Relaxed structures from a DFT study of gaseous InEt3; name: triethylindium

They can include metastable forms and fragments. An ion may have rearranged or come apart. Learned potentials proposed many of the starting structures.

The neutral form of InEt3 (6 C, 15 H and 1 In atoms, singlet), relaxed in ωB97X-D3(BJ):
22
pbc="F F F"
In 0.004 -0.017 0.039
C -1.162 2.615 1.236
C 0.179 1.965 0.879
H -1.724 2.013 1.97
H -1.041 3.624 1.67
H -1.813 2.719 0.352
H 0.828 1.897 1.77
H 0.74 2.592 0.164
C -1.915 -2.312 -0.838
C -1.936 -0.951 -0.133
H -2.918 -2.77 -0.903
H -1.529 -2.231 -1.868
H -1.263 -3.031 -0.314
H -2.61 -0.25 -0.655
H -2.354 -1.047 0.885
C 3.064 -0.254 -0.508
C 1.771 -1.069 -0.622
H 3.951 -0.819 -0.846
H 3.019 0.667 -1.112
H 3.257 0.061 0.531
H 1.846 -2.002 -0.035
H 1.605 -1.398 -1.663

The cation of InEt3 (6 C, 15 H and 1 In atoms, charge +1, doublet), relaxed in ωB97X-D3(BJ):
22
pbc="F F F"
In -0.241 0.281 0.984
C -1.264 -2.616 0.855
C -0.671 -1.601 1.837
H -2.209 -2.267 0.41
H -0.57 -2.858 0.035
H -1.483 -3.561 1.376
H -1.358 -1.402 2.676
H 0.272 -1.966 2.278
C 0.121 -0.469 -2.012
C 1.155 -0.556 -0.94
H -0.738 -1.136 -1.836
H -0.231 0.561 -2.188
H 0.575 -0.806 -2.966
H 1.934 0.215 -0.887
H 1.427 -1.541 -0.541
C 0.993 2.873 -0.192
C -0.205 2.358 0.609
H 1.022 2.459 -1.211
H 1.953 2.645 0.298
H 0.935 3.968 -0.293
H -0.258 2.83 1.603
H -1.159 2.589 0.105

The anion of InEt3 (6 C, 15 H and 1 In atoms, charge -1, doublet), relaxed in ωB97X-D3(BJ):
22
pbc="F F F"
In -0.156 -0.107 1.127
C 1.303 2.697 0.967
C -0.103 2.106 0.832
H 2.009 2.213 0.268
H 1.356 3.79 0.774
H 1.71 2.529 1.981
H -0.499 2.299 -0.184
H -0.798 2.603 1.532
C -1.983 -2.44 0.015
C -2.047 -0.932 0.272
H -2.897 -2.858 -0.458
H -1.134 -2.698 -0.643
H -1.824 -2.997 0.956
H -2.224 -0.393 -0.68
H -2.903 -0.689 0.927
C 1.241 -0.501 -1.615
C 1.482 -0.918 -0.159
H 2.012 -0.864 -2.328
H 0.267 -0.873 -1.982
H 1.208 0.599 -1.715
H 2.461 -0.545 0.191
H 1.519 -2.02 -0.076
